Relaxed point defects in GaN (Pbca)

Each is one defect in a periodic cell, named by the atoms that it adds and removes. Nearby atoms may have rearranged, and its site needn't be the most stable one. Unless it was free, the lattice is the bulk crystal's, which may come from another functional.

C in place of one N atom (CGa128N127, charge +1, atomic moments summing to 1.6 μB), loosely relaxed in r2SCAN:
256
Lattice="0 -11.0432 0 0 -5.5216 10.4351 -25.5116 0 0" pbc="T T T"
Ga -10.347 -11.507 0.938
Ga -7.173 -11.498 0.944
Ga -4.004 -11.502 0.942
Ga -8.755 -8.74 0.942
Ga -5.587 -8.737 0.944
Ga -2.415 -8.747 0.937
Ga -10.348 -5.984 0.938
Ga -7.174 -5.975 0.944
Ga -4.004 -5.979 0.942
Ga -8.756 -3.218 0.942
Ga -5.586 -3.215 0.944
Ga -2.412 -3.224 0.938
Ga -0.863 -11.533 0.953
N -24.671 -10.579 1.02
N -21.522 -10.59 1.013
N -18.335 -10.59 1.013
N -15.164 -10.583 1.01
Ga -11.894 -8.771 0.954
N -23.127 -7.82 1.005
C -19.93 -7.822 0.999
N -16.728 -7.828 1.011
N -13.596 -7.814 1.019
Ga -0.861 -6.008 0.956
N -24.668 -5.055 1.02
N -21.518 -5.065 1.02
N -18.337 -5.066 1.019
N -15.166 -5.06 1.009
Ga -11.899 -3.248 0.956
N -23.101 -2.301 1.009
N -19.927 -2.306 1.017
N -16.751 -2.309 1.014
N -13.601 -2.294 1.02
Ga -13.599 -11.534 1.649
N -11.908 -10.573 1.584
N -8.761 -10.577 1.593
N -5.585 -10.575 1.593
N -2.413 -10.574 1.596
N -10.344 -7.813 1.597
N -7.173 -7.813 1.594
N -3.998 -7.816 1.593
N -0.855 -7.811 1.586
Ga -13.602 -6.01 1.65
N -11.909 -5.052 1.584
N -8.762 -5.055 1.593
N -5.586 -5.053 1.593
N -2.413 -5.052 1.596
Ga -24.668 -3.251 1.648
N -10.345 -2.292 1.596
N -7.173 -2.292 1.594
N -3.997 -2.295 1.593
N -0.848 -2.292 1.583
Ga -23.121 -11.517 1.668
Ga -19.93 -11.508 1.663
Ga -16.742 -11.517 1.666
Ga -24.683 -8.778 1.65
Ga -21.55 -8.75 1.677
Ga -15.139 -8.759 1.672
Ga -18.305 -8.749 1.676
Ga -23.116 -5.993 1.669
Ga -19.928 -5.979 1.713
Ga -16.746 -5.992 1.668
Ga -21.515 -3.225 1.671
Ga -18.337 -3.225 1.669
Ga -15.153 -3.233 1.668
Ga -2.408 -10.571 3.549
Ga -10.35 -7.811 3.549
Ga -2.409 -5.049 3.549
Ga -10.35 -2.289 3.548
N -23.103 -11.511 3.617
N -19.929 -11.511 3.622
N -16.75 -11.507 3.62
N -13.601 -11.512 3.629
Ga -11.9 -10.554 3.566
Ga -8.756 -10.571 3.552
Ga -5.585 -10.572 3.553
N -24.671 -8.751 3.629
N -21.526 -8.751 3.638
N -18.332 -8.755 3.636
N -15.166 -8.752 3.62
Ga -7.172 -7.81 3.554
Ga -4.002 -7.81 3.552
Ga -0.86 -7.791 3.568
N -23.103 -5.99 3.62
N -16.749 -5.987 3.625
N -13.601 -5.991 3.629
Ga -5.586 -5.05 3.553
Ga -11.9 -5.032 3.566
Ga -8.757 -5.049 3.552
N -24.669 -3.23 3.627
N -21.519 -3.224 3.625
N -18.336 -3.228 3.625
N -15.164 -3.23 3.617
Ga -7.173 -2.289 3.553
Ga -4.002 -2.289 3.552
Ga -0.858 -2.272 3.565
N -19.928 -5.973 3.66
N -10.343 -11.504 4.205
N -7.172 -11.496 4.202
N -3.997 -11.496 4.2
N -0.847 -11.509 4.192
N -11.91 -8.749 4.193
N -8.759 -8.735 4.201
N -5.585 -8.736 4.202
N -2.415 -8.744 4.205
N -10.344 -5.983 4.205
N -7.174 -5.974 4.202
N -3.998 -5.974 4.2
N -0.848 -5.987 4.194
N -11.909 -3.228 4.193
N -8.76 -3.213 4.201
N -5.585 -3.214 4.202
N -2.414 -3.221 4.205
Ga -24.663 -10.556 4.259
Ga -21.515 -10.594 4.277
Ga -18.338 -10.597 4.276
Ga -15.157 -10.582 4.279
Ga -23.117 -7.816 4.284
Ga -19.93 -7.827 4.276
Ga -16.747 -7.821 4.282
Ga -13.604 -7.794 4.26
Ga -21.522 -5.061 4.285
Ga -18.33 -5.065 4.284
Ga -15.156 -5.059 4.277
Ga -24.664 -5.034 4.258
Ga -23.114 -2.299 4.273
Ga -19.928 -2.31 4.27
Ga -16.748 -2.303 4.271
Ga -13.604 -2.274 4.259
Ga -11.899 -14.292 6.174
Ga -8.756 -14.261 6.16
Ga -5.586 -14.258 6.162
Ga -2.411 -14.267 6.157
N -19.928 -13.357 6.226
N -16.747 -13.351 6.227
N -23.106 -13.344 6.222
N -13.6 -13.338 6.239
Ga -10.348 -11.506 6.157
Ga -7.174 -11.497 6.162
Ga -4.002 -11.501 6.16
Ga -0.858 -11.531 6.174
N -24.666 -10.579 6.239
N -21.516 -10.595 6.235
N -18.341 -10.594 6.234
N -15.168 -10.584 6.229
Ga -11.9 -8.77 6.175
Ga -8.756 -8.74 6.16
Ga -5.585 -8.736 6.162
Ga -2.41 -8.746 6.158
N -23.101 -7.825 6.233
N -19.928 -7.833 6.237
N -16.752 -7.833 6.238
N -13.602 -7.817 6.239
Ga -10.348 -5.985 6.157
Ga -7.174 -5.975 6.162
Ga -4.003 -5.979 6.159
Ga -0.859 -6.009 6.175
N -24.668 -5.058 6.238
N -21.52 -5.075 6.236
N -18.336 -5.074 6.236
N -15.167 -5.063 6.228
N -10.345 -13.335 6.814
N -7.173 -13.335 6.811
N -3.997 -13.338 6.81
N -0.848 -13.336 6.801
N -11.91 -10.575 6.802
N -8.761 -10.577 6.81
N -5.585 -10.575 6.81
N -2.411 -10.575 6.813
N -10.346 -7.813 6.814
N -7.173 -7.813 6.811
N -3.996 -7.816 6.81
N -0.847 -7.815 6.801
N -11.91 -5.053 6.802
N -8.761 -5.055 6.81
N -5.585 -5.053 6.81
N -2.412 -5.053 6.813
Ga -24.666 -14.295 6.864
Ga -21.521 -14.279 6.868
Ga -18.332 -14.278 6.866
Ga -15.155 -14.277 6.882
Ga -23.112 -11.519 6.885
Ga -19.929 -11.522 6.876
Ga -16.75 -11.518 6.883
Ga -13.603 -11.534 6.866
Ga -24.666 -8.774 6.868
Ga -21.515 -8.757 6.885
Ga -18.339 -8.757 6.884
Ga -15.156 -8.757 6.886
Ga -23.113 -5.995 6.887
Ga -19.929 -5.993 6.881
Ga -16.749 -5.995 6.885
Ga -13.604 -6.012 6.866
N -24.673 -14.278 8.845
N -21.531 -14.283 8.815
N -18.323 -14.287 8.813
N -15.162 -14.277 8.835
Ga -10.348 -13.332 8.765
Ga -7.173 -13.333 8.77
Ga -4.003 -13.332 8.768
Ga -0.859 -13.316 8.781
N -23.102 -11.518 8.838
N -19.928 -11.521 8.835
N -16.751 -11.514 8.843
N -13.6 -11.514 8.847
Ga -11.9 -10.554 8.782
Ga -8.757 -10.571 8.768
Ga -5.586 -10.572 8.77
Ga -2.409 -10.572 8.765
N -24.67 -8.756 8.848
N -21.516 -8.758 8.846
N -18.341 -8.76 8.845
N -15.165 -8.755 8.838
Ga -10.349 -7.812 8.765
Ga -7.172 -7.812 8.77
Ga -4.002 -7.811 8.769
Ga -0.858 -7.796 8.782
N -23.106 -5.998 8.84
N -19.929 -5.994 8.845
N -16.747 -5.995 8.844
N -13.599 -5.993 8.847
Ga -8.756 -5.05 8.768
Ga -5.586 -5.051 8.769
Ga -2.41 -5.05 8.764
Ga -11.899 -5.034 8.781
N -11.907 -14.272 9.411
N -8.759 -14.257 9.419
N -5.585 -14.258 9.42
N -2.415 -14.266 9.422
N -10.343 -11.505 9.422
N -7.173 -11.496 9.419
N -3.998 -11.496 9.418
N -0.849 -11.511 9.411
N -11.909 -8.75 9.411
N -8.759 -8.735 9.419
N -5.585 -8.736 9.42
N -2.415 -8.745 9.422
N -10.343 -5.984 9.422
N -7.172 -5.975 9.42
N -3.998 -5.975 9.418
N -0.85 -5.99 9.41
Ga -23.109 -13.351 9.486
Ga -19.926 -13.387 9.472
Ga -16.752 -13.355 9.483
Ga -13.604 -13.319 9.473
Ga -24.662 -10.561 9.474
Ga -21.511 -10.599 9.494
Ga -18.342 -10.601 9.493
Ga -15.158 -10.585 9.492
Ga -23.109 -7.829 9.491
Ga -19.929 -7.833 9.49
Ga -16.753 -7.833 9.489
Ga -13.605 -7.798 9.474
Ga -21.518 -5.067 9.483
Ga -18.335 -5.071 9.482
Ga -15.156 -5.064 9.491
Ga -24.665 -5.039 9.472

C in place of one N atom (CGa128N127, atomic moments summing to 0.7 μB), relaxed in r2SCAN:
256
Lattice="0 -11.0432 0 0 -5.5216 10.4351 -25.5116 0 0" pbc="T T T"
Ga -10.348 -11.509 0.939
Ga -7.173 -11.5 0.944
Ga -4.003 -11.502 0.943
Ga -8.755 -8.742 0.943
Ga -5.587 -8.738 0.944
Ga -2.417 -8.746 0.939
Ga -10.348 -5.987 0.939
Ga -7.174 -5.978 0.945
Ga -4.003 -5.98 0.943
Ga -8.756 -3.221 0.943
Ga -5.585 -3.217 0.945
Ga -2.41 -3.224 0.939
Ga -0.862 -11.531 0.954
N -24.676 -10.577 1.02
N -21.524 -10.576 1.012
N -18.328 -10.583 1.014
N -15.158 -10.584 1.01
Ga -11.892 -8.772 0.955
N -23.155 -7.812 1.002
C -19.923 -7.827 1.009
N -16.701 -7.825 1.011
N -13.582 -7.815 1.022
Ga -0.86 -6.008 0.956
N -21.521 -5.06 1.023
N -18.339 -5.068 1.022
N -15.161 -5.059 1.01
N -24.675 -5.05 1.019
Ga -11.9 -3.249 0.956
N -23.103 -2.295 1.011
N -19.928 -2.296 1.019
N -16.75 -2.309 1.016
N -13.598 -2.296 1.021
Ga -13.601 -11.535 1.649
N -11.905 -10.576 1.585
N -8.76 -10.58 1.593
N -5.586 -10.577 1.593
N -2.416 -10.575 1.596
Ga -24.691 -8.772 1.647
N -10.339 -7.815 1.598
N -7.174 -7.815 1.594
N -4.003 -7.817 1.593
N -0.866 -7.81 1.589
Ga -13.602 -6.011 1.65
N -11.906 -5.053 1.585
N -8.761 -5.058 1.593
N -5.586 -5.055 1.593
N -2.416 -5.052 1.596
Ga -24.666 -3.247 1.648
N -10.344 -2.294 1.597
N -7.173 -2.294 1.593
N -3.998 -2.296 1.592
N -0.851 -2.291 1.584
Ga -23.117 -11.506 1.664
Ga -19.928 -11.489 1.658
Ga -16.745 -11.511 1.664
Ga -15.133 -8.756 1.67
Ga -21.563 -8.715 1.657
Ga -18.299 -8.72 1.659
Ga -23.12 -5.988 1.666
Ga -19.935 -5.978 1.719
Ga -16.745 -5.993 1.666
Ga -21.515 -3.22 1.669
Ga -18.339 -3.224 1.667
Ga -15.155 -3.233 1.667
Ga -2.408 -10.572 3.548
Ga -10.35 -7.813 3.549
Ga -2.408 -5.05 3.548
Ga -10.35 -2.291 3.549
N -23.104 -11.506 3.615
N -19.929 -11.505 3.62
N -16.749 -11.507 3.622
N -13.598 -11.514 3.63
Ga -11.901 -10.556 3.566
Ga -8.757 -10.574 3.552
Ga -5.585 -10.574 3.553
N -18.329 -8.75 3.635
N -15.16 -8.753 3.623
N -24.676 -8.748 3.631
N -21.527 -8.742 3.63
Ga -7.173 -7.814 3.553
Ga -4.003 -7.812 3.552
Ga -0.862 -7.791 3.568
N -23.105 -5.987 3.619
N -16.749 -5.988 3.626
N -13.598 -5.992 3.631
Ga -8.757 -5.052 3.552
Ga -5.586 -5.052 3.553
Ga -11.901 -5.034 3.565
N -24.671 -3.228 3.628
N -21.521 -3.22 3.625
N -18.337 -3.226 3.625
N -15.163 -3.231 3.618
Ga -7.173 -2.292 3.553
Ga -4.001 -2.29 3.551
Ga -0.857 -2.271 3.565
N -19.93 -5.97 3.665
N -10.342 -11.506 4.205
N -7.172 -11.498 4.202
N -3.998 -11.497 4.201
N -0.848 -11.509 4.192
N -11.907 -8.751 4.195
N -8.759 -8.738 4.202
N -5.586 -8.737 4.203
N -2.418 -8.745 4.207
N -10.342 -5.985 4.205
N -7.173 -5.976 4.202
N -3.999 -5.975 4.201
N -0.85 -5.986 4.194
N -11.908 -3.229 4.194
N -8.759 -3.216 4.201
N -5.585 -3.215 4.202
N -2.415 -3.222 4.205
Ga -24.663 -10.553 4.257
Ga -21.515 -10.583 4.27
Ga -18.337 -10.59 4.271
Ga -15.157 -10.582 4.278
Ga -23.116 -7.815 4.28
Ga -19.927 -7.828 4.271
Ga -16.747 -7.825 4.28
Ga -13.605 -7.796 4.26
Ga -21.522 -5.058 4.284
Ga -18.33 -5.064 4.283
Ga -15.158 -5.061 4.276
Ga -24.663 -5.033 4.256
Ga -23.113 -2.293 4.272
Ga -19.928 -2.304 4.267
Ga -16.749 -2.302 4.27
Ga -13.606 -2.276 4.258
Ga -11.901 -14.292 6.175
Ga -8.756 -14.264 6.16
Ga -5.585 -14.259 6.162
Ga -2.409 -14.268 6.156
N -19.929 -13.356 6.225
N -16.747 -13.352 6.226
N -23.108 -13.341 6.22
N -13.599 -13.34 6.238
Ga -10.349 -11.508 6.157
Ga -7.173 -11.499 6.162
Ga -4.001 -11.502 6.16
Ga -0.856 -11.531 6.174
N -24.668 -10.578 6.239
N -21.515 -10.594 6.232
N -18.341 -10.596 6.235
N -15.167 -10.585 6.23
Ga -11.9 -8.771 6.176
Ga -8.756 -8.743 6.161
Ga -5.585 -8.738 6.162
Ga -2.409 -8.747 6.158
N -23.102 -7.824 6.232
N -19.928 -7.832 6.237
N -16.75 -7.834 6.24
N -13.599 -7.819 6.241
Ga -10.349 -5.987 6.157
Ga -7.173 -5.977 6.162
Ga -4.001 -5.981 6.16
Ga -0.857 -6.009 6.175
N -24.668 -5.058 6.237
N -21.521 -5.073 6.236
N -18.335 -5.074 6.236
N -15.166 -5.064 6.228
N -10.344 -13.338 6.814
N -7.173 -13.337 6.81
N -3.998 -13.339 6.809
N -0.85 -13.336 6.8
N -11.909 -10.577 6.802
N -8.761 -10.58 6.81
N -5.585 -10.576 6.811
N -2.413 -10.576 6.814
N -10.344 -7.816 6.815
N -7.173 -7.816 6.811
N -3.997 -7.818 6.81
N -0.848 -7.815 6.801
N -11.908 -5.055 6.801
N -8.761 -5.058 6.81
N -5.585 -5.055 6.81
N -2.413 -5.054 6.813
Ga -24.664 -14.294 6.864
Ga -21.522 -14.277 6.868
Ga -18.333 -14.278 6.869
Ga -15.157 -14.278 6.883
Ga -23.11 -11.516 6.884
Ga -19.929 -11.522 6.879
Ga -16.752 -11.519 6.884
Ga -13.606 -11.535 6.867
Ga -24.663 -8.773 6.867
Ga -21.514 -8.756 6.885
Ga -18.34 -8.757 6.884
Ga -15.157 -8.757 6.887
Ga -23.112 -5.995 6.887
Ga -19.928 -5.992 6.88
Ga -16.75 -5.996 6.886
Ga -13.605 -6.013 6.867
N -24.676 -14.279 8.842
N -21.537 -14.283 8.811
N -18.322 -14.287 8.813
N -15.157 -14.279 8.834
Ga -10.349 -13.336 8.766
Ga -7.173 -13.335 8.77
Ga -4.002 -13.334 8.768
Ga -0.858 -13.318 8.781
N -23.104 -11.516 8.837
N -19.93 -11.527 8.842
N -16.751 -11.516 8.844
N -13.599 -11.517 8.847
Ga -11.902 -10.558 8.783
Ga -8.757 -10.574 8.769
Ga -5.585 -10.574 8.77
Ga -2.408 -10.574 8.766
N -24.671 -8.754 8.848
N -21.516 -8.757 8.846
N -18.342 -8.761 8.847
N -15.164 -8.757 8.839
Ga -10.35 -7.814 8.766
Ga -7.173 -7.814 8.771
Ga -4.001 -7.813 8.769
Ga -0.856 -7.797 8.782
N -23.108 -5.999 8.839
N -19.929 -5.992 8.844
N -16.745 -5.997 8.845
N -13.597 -5.996 8.847
Ga -8.757 -5.053 8.769
Ga -5.585 -5.052 8.77
Ga -2.409 -5.052 8.765
Ga -11.9 -5.037 8.782
N -11.904 -14.276 9.409
N -8.758 -14.26 9.419
N -5.585 -14.259 9.42
N -2.417 -14.267 9.423
N -10.342 -11.507 9.422
N -7.172 -11.499 9.42
N -3.999 -11.498 9.419
N -0.85 -11.513 9.41
N -11.907 -8.752 9.411
N -8.759 -8.738 9.419
N -5.585 -8.737 9.42
N -2.415 -8.746 9.422
N -10.341 -5.986 9.423
N -7.172 -5.977 9.42
N -3.999 -5.977 9.419
N -0.852 -5.991 9.409
Ga -19.931 -13.4 9.476
Ga -16.75 -13.358 9.488
Ga -23.114 -13.35 9.486
Ga -13.603 -13.322 9.476
Ga -24.662 -10.56 9.474
Ga -21.512 -10.599 9.498
Ga -18.343 -10.604 9.496
Ga -15.16 -10.588 9.494
Ga -23.108 -7.827 9.493
Ga -19.929 -7.831 9.491
Ga -16.753 -7.834 9.491
Ga -13.606 -7.8 9.475
Ga -21.52 -5.065 9.483
Ga -18.333 -5.07 9.486
Ga -15.156 -5.065 9.493
Ga -24.665 -5.039 9.473
